Relaxed surfaces of B6Ti2Nb2InSn (P3m1)

Miller indices refer to the conventional cell with roughly a = 3.1 Å, c = 17.6 Å. A slab's termination, or an adsorbate's site, needn't be the most stable one. Unless it was free, the lattice is the bulk crystal's, which may come from another functional.

A (0001) slab (6 B, 1 In, 2 Nb, 1 Sn and 2 Ti atoms), relaxed in r2SCAN with the first 4 atoms held:
12
Lattice="3.0936 0 0 -1.5468 2.6791 0 0 0 29.1558" pbc="T T F"
Ti 0 0 12.986
B 1.547 0.893 14.586
B 0 1.786 14.59
Ti 0 0 16.189
Sn 1.547 0.893 7.277
Nb 0 0 9.806
B 1.547 0.893 11.405
B 0 1.786 11.402
B 1.547 0.893 17.766
B 0 1.786 17.772
Nb 0 0 19.364
In 0 1.786 21.82
